Relaxed surfaces of HfZrO4 (P-1)

Miller indices refer to the conventional cell with roughly a = 5.1 Å, b = 5.2 Å, c = 5.3 Å, alpha = 90.0°, beta = 99.4°, gamma = 90.0°. A slab's termination, or an adsorbate's site, needn't be the most stable one. Unless it was free, the lattice is the bulk crystal's, which may come from another functional.

A (-111) slab (8 Hf, 32 O and 8 Zr atoms), relaxed in r2SCAN:
48
Lattice="6.7459 0 0 -3.2387 6.5611 0 0 0 26.9631" pbc="T T F"
O 1.954 3.213 7.496
O 4.936 2.332 7.948
O 0.216 5.581 8.057
O 0.358 1.187 8.446
Zr 0.196 3.307 8.388
O 3.242 5.375 8.625
Hf 5.092 0.395 8.667
Zr 3.329 3.306 8.92
Hf -1.57 6.255 8.96
O 3.125 1.133 9.462
O -1.416 4.267 9.651
O 1.396 3.449 9.993
O 5.336 0.653 10.627
O -1.859 6.499 11.017
O 3.585 3.085 11.243
Zr 3.378 0.88 11.576
O 0.314 5.386 11.741
Hf -1.645 4.449 11.779
Hf 1.625 3.818 11.986
O -0.327 2.911 12.073
Zr -0.13 0.885 12.266
O 3.13 5.228 12.559
O 1.845 1.797 12.775
O 4.695 1.039 13.141
O -1.453 4.817 13.822
O 1.397 4.059 14.188
O 0.112 0.628 14.404
Zr 3.371 4.971 14.698
O 3.569 2.945 14.89
Hf 1.617 2.038 14.978
O 2.928 0.47 15.222
Hf 4.886 1.407 15.184
Zr -0.136 4.976 15.387
O -0.343 2.771 15.72
O 1.862 5.918 15.946
O -2.094 5.203 16.336
O 1.846 2.407 16.97
O 4.658 1.589 17.313
O 0.117 4.723 17.501
Zr -0.087 2.55 18.043
Hf 1.573 6.162 18.003
O 0 0.481 18.338
Hf -1.85 5.461 18.296
O 2.884 4.669 18.517
Zr 3.046 2.549 18.575
O 3.026 0.275 18.906
O -1.694 3.524 19.016
O 1.287 2.643 19.467

A (11-1) slab (8 Hf, 32 O and 8 Zr atoms), relaxed in r2SCAN:
48
Lattice="6.7459 0 0 3.2408 6.5406 0 0 0 26.9616" pbc="T T F"
O 6.676 4.9 7.494
O 2.913 5.728 7.93
O 4.927 2.57 8.029
O 1.828 0.354 8.431
Hf 4.918 4.782 8.383
O 7.961 2.752 8.63
Zr 6.58 1.148 8.651
Zr 3.149 1.865 8.931
Hf 8.042 4.808 8.912
O 4.615 0.41 9.445
O 3.311 3.853 9.646
O 6.109 4.657 9.976
O 6.82 0.884 10.63
O 2.857 1.584 11.014
O 8.299 5.024 11.217
Hf 4.859 0.654 11.559
O 5.032 2.699 11.72
Zr 3.08 3.649 11.789
Zr 6.347 4.274 11.976
O 4.4 5.196 12.09
Hf 1.352 0.674 12.259
O 7.864 2.859 12.575
O 6.575 6.317 12.761
O 6.171 0.514 13.116
O 3.28 3.269 13.846
O 6.117 4.006 14.2
O 1.587 0.924 14.387
Hf 8.099 3.108 14.702
O 8.291 5.127 14.871
Zr 6.345 6.049 14.985
Zr 6.371 0.134 15.173
O 4.419 1.084 15.241
Hf 4.592 3.129 15.403
O 4.393 5.299 15.745
O 6.594 2.199 15.948
O 2.63 2.899 16.332
O 6.583 5.666 16.986
O 9.381 6.47 17.315
O 4.835 3.372 17.516
Zr 6.302 1.918 18.03
Hf 4.65 5.515 18.05
O 1.49 1.03 18.332
Zr 2.871 2.635 18.311
O 7.622 3.429 18.53
Hf 7.773 5.541 18.579
O 4.524 1.212 18.932
O 3.033 4.595 19.031
O 6.015 5.423 19.468

A (1-11) slab (8 Hf, 32 O and 8 Zr atoms), relaxed in r2SCAN:
48
Lattice="7.3169 0 0 3.0911 6.7461 0 0 0 25.87" pbc="T T F"
O 1.293 2.105 7.584
O 6.328 0.26 7.933
O 4.218 2.824 7.86
O 5.876 6.152 8.115
Hf 0.981 0.404 8.555
Zr 4.572 0.834 8.586
Zr 2.283 3.357 8.764
Hf 5.614 4.124 8.88
O 7.674 4.122 9.236
O 3.71 5.009 9.202
O 2.579 1.571 9.71
O 5.581 2.248 9.842
O 7.899 6.598 10.386
O 0.434 0.519 10.58
O 5.697 4.784 10.823
O 2.256 3.83 10.995
Hf 7.72 4.81 11.319
Zr 3.779 5.299 11.438
Zr 5.848 1.266 11.603
Hf 1.955 1.733 11.708
O 7.386 2.717 12.033
O 3.954 1.744 12.198
O 9.259 6.029 12.47
O 4.85 6.711 12.672
O 4.213 4.309 13.198
O 7.121 4.991 13.4
O 2.017 2.529 13.672
O 5.903 1.556 13.837
Hf 4.017 2.541 14.162
Zr 7.441 3.008 14.267
Zr 5.284 5.721 14.432
Hf 8.66 6.21 14.551
O 3.716 0.444 14.875
O 3.366 6.236 15.047
O 5.538 3.754 15.29
O 8.481 4.421 15.484
O 7.708 2.025 16.028
O 3.393 2.703 16.16
O 5.614 0.152 16.634
O 5.353 6.01 16.668
Hf 0.358 0.149 16.99
Zr 3.689 0.917 17.106
Zr 8.717 3.44 17.284
Hf 4.991 3.869 17.315
O 3.187 4.868 17.755
O 6.961 4.013 17.937
O 1.754 1.45 18.01
O 4.679 2.169 18.286

A (110) slab (6 Hf, 24 O and 6 Zr atoms), relaxed in r2SCAN:
36
Lattice="5.3025 0 0 -0.8287 7.2522 0 0 0 24.4858" pbc="T T F"
O 1.321 5.999 7.618
O 4.107 6.078 7.575
O 3.838 3.099 7.699
Zr 0.96 0.44 7.937
O 1.119 2.533 7.891
Hf 0.052 4.368 8.085
O 2.618 0.733 9.071
Hf 2.782 6.186 9.174
Zr 2.777 2.785 9.308
O 5.243 0.334 9.581
O 1.513 4.477 9.648
O 4.176 4.552 9.763
O 3.95 2.341 11.126
O 1.286 2.274 11.19
O 2.804 6.599 11.262
Zr 0.082 4.028 11.474
Hf 0.021 0.627 11.644
O 0.141 6.084 11.792
O 1.78 4.285 12.693
Hf 2.729 2.49 12.841
Zr 1.839 6.341 13.012
O 4.419 3.77 13.223
O 1.463 0.843 13.296
O 4.102 0.776 13.36
O 3.048 5.817 14.723
O 0.408 5.892 14.838
O 2.809 2.782 14.905
Zr -0.028 0.332 15.178
Hf 4.441 4.182 15.312
O 0.131 2.383 15.414
Hf 1.869 6.001 16.401
Zr 1.79 2.677 16.549
O 1.63 0.583 16.595
O 4.214 0.018 16.787
O 3.116 4.29 16.911
O 0.6 4.37 16.867

A (001) slab (4 Hf, 16 O and 4 Zr atoms), relaxed in r2SCAN:
24
Lattice="5.1303 0 0 0.0124 5.2047 0 0 0 25.2411" pbc="T T F"
O 1.925 1.082 7.637
O 4.27 3.648 7.882
Zr 0.672 2.358 8.509
Hf 3.099 5.002 8.743
O 4.536 1.075 9.305
O 1.534 3.893 9.616
O 1.796 1.347 10.245
O 3.887 4.19 10.614
Hf 0.326 0.215 11.123
Zr 2.643 2.828 11.443
O 4.208 1.557 11.95
O 1.093 3.924 12.36
O 1.439 1.247 12.881
O 3.454 3.613 13.291
Zr 5.019 2.342 13.798
Hf 2.206 4.955 14.118
O 3.775 0.981 14.627
O 0.736 3.823 14.996
O 0.997 1.277 15.625
O 3.126 4.095 15.936
Hf 4.562 0.168 16.498
Zr 1.859 2.812 16.732
O 3.391 1.522 17.359
O 0.606 4.088 17.604

A (11-1) slab (12 Hf, 48 O and 12 Zr atoms), relaxed in r2SCAN with the first 24 atoms held:
72
Lattice="6.7459 0 0 3.2408 6.5406 0 0 0 33.2925" pbc="T T F"
O 3.298 3.229 13.831
O 6.103 4.012 14.207
O 1.59 0.909 14.383
Hf 8.089 3.098 14.714
O 8.287 5.129 14.858
Zr 6.34 6.031 14.991
Zr 6.351 0.161 15.136
O 4.404 1.063 15.269
Hf 4.601 3.094 15.413
O 4.355 5.283 15.744
O 6.587 2.18 15.92
O 2.646 2.963 16.296
O 6.538 5.638 16.996
O 9.343 6.421 17.372
O 4.83 3.318 17.548
Hf 4.583 5.507 17.879
O 1.54 0.997 18.024
Zr 6.339 1.899 18.156
Zr 2.845 2.57 18.302
O 7.644 3.472 18.435
Hf 7.841 5.503 18.579
O 4.354 1.152 18.91
O 3.081 4.589 19.086
O 5.886 5.372 19.462
O 6.678 4.901 7.499
O 2.912 5.728 7.933
O 4.928 2.572 8.028
O 1.827 0.357 8.426
Hf 4.919 4.784 8.386
O 7.959 2.754 8.631
Zr 6.582 1.148 8.65
Zr 3.149 1.87 8.926
Hf 8.044 4.808 8.917
O 4.615 0.413 9.443
O 3.31 3.853 9.645
O 6.108 4.666 9.981
O 6.822 0.877 10.63
O 2.858 1.583 11.01
O 8.301 5.025 11.218
Hf 4.853 0.656 11.548
O 5.037 2.7 11.705
Zr 3.083 3.648 11.8
Zr 6.348 4.274 11.98
O 4.398 5.2 12.101
Hf 1.362 0.677 12.255
O 7.86 2.857 12.576
O 6.578 6.319 12.759
O 6.165 0.526 13.117
O 6.525 1.534 20.175
O 2.606 2.282 20.534
O 8.071 5.744 20.716
Hf 4.581 1.383 21.037
O 4.787 3.401 21.192
Zr 2.836 4.327 21.313
Zr 6.101 4.953 21.492
O 4.147 5.901 21.587
Hf 1.09 1.404 21.744
O 7.63 3.576 22.075
O 3.086 0.478 22.282
O 5.868 1.183 22.663
O 3.076 3.935 23.312
O 5.874 4.748 23.647
O 1.329 1.647 23.85
Zr 2.794 0.19 24.366
Hf 7.886 3.793 24.375
Zr 6.108 0.912 24.642
O 7.971 5.847 24.661
O 4.117 1.703 24.866
Hf 4.265 3.816 24.907
O 4.257 6.028 25.265
O 6.272 2.872 25.359
O 2.506 3.7 25.794

A (-111) slab (12 Hf, 48 O and 12 Zr atoms), relaxed in r2SCAN with the first 24 atoms held:
72
Lattice="6.7459 0 0 -3.2387 6.5611 0 0 0 33.2743" pbc="T T F"
O -1.431 4.871 13.811
O 1.383 4.056 14.193
O 0.11 0.65 14.401
Zr 3.368 4.98 14.717
O 3.567 2.941 14.864
Hf 1.612 2.055 14.97
Hf 4.87 1.379 15.149
O 2.915 0.493 15.255
Zr -0.126 5.015 15.402
O -0.374 2.784 15.718
O 1.859 5.939 15.926
O -2.073 5.124 16.308
O 1.809 2.449 16.967
O 4.623 1.634 17.349
O 0.111 4.789 17.556
Zr -0.138 2.558 17.872
O 0.061 0.519 18.019
Hf 1.613 6.194 18.125
Hf -1.875 5.518 18.304
O 2.916 4.632 18.41
Zr 3.114 2.593 18.558
O 2.866 0.362 18.874
O -1.647 3.517 19.081
O 1.167 2.702 19.463
O 1.956 3.209 7.5
O 4.936 2.326 7.949
O 0.216 5.571 8.055
O 0.358 1.175 8.434
Zr 0.197 3.299 8.391
O 3.238 5.367 8.634
Hf 5.094 0.389 8.665
Zr 3.33 3.299 8.924
Hf -1.57 6.243 8.955
O 3.125 1.124 9.457
O -1.417 4.26 9.652
O 1.393 3.428 9.999
O 5.338 0.659 10.624
O -1.86 6.497 11.013
O 3.587 3.08 11.245
Zr 3.372 0.873 11.563
O 0.319 5.381 11.718
Hf -1.643 4.448 11.79
Hf 1.627 3.816 11.989
O -0.332 2.905 12.092
Zr -0.124 0.878 12.26
O 3.129 5.226 12.563
O 1.847 1.79 12.771
O 4.686 1.015 13.14
O 1.796 6.558 20.134
O -2.111 5.783 20.503
O 3.354 2.347 20.712
Zr 3.099 0.134 21.014
O 0.068 4.668 21.182
Hf 4.855 3.757 21.285
Hf 1.379 3.125 21.484
O -0.583 2.192 21.556
Zr 6.35 0.139 21.711
O 2.896 4.493 22.029
O 1.596 1.076 22.261
O 4.384 0.353 22.65
O -1.656 4.145 23.276
O 1.154 3.313 23.622
O 3.358 6.449 23.817
Hf 1.306 1.33 24.319
Zr 3.152 4.273 24.35
Hf 4.628 0.623 24.609
O 3.245 2.206 24.641
O -0.621 6.398 24.84
Zr -0.46 4.274 24.884
O -0.479 2.002 25.219
O 1.547 5.246 25.326
O 4.527 4.364 25.774
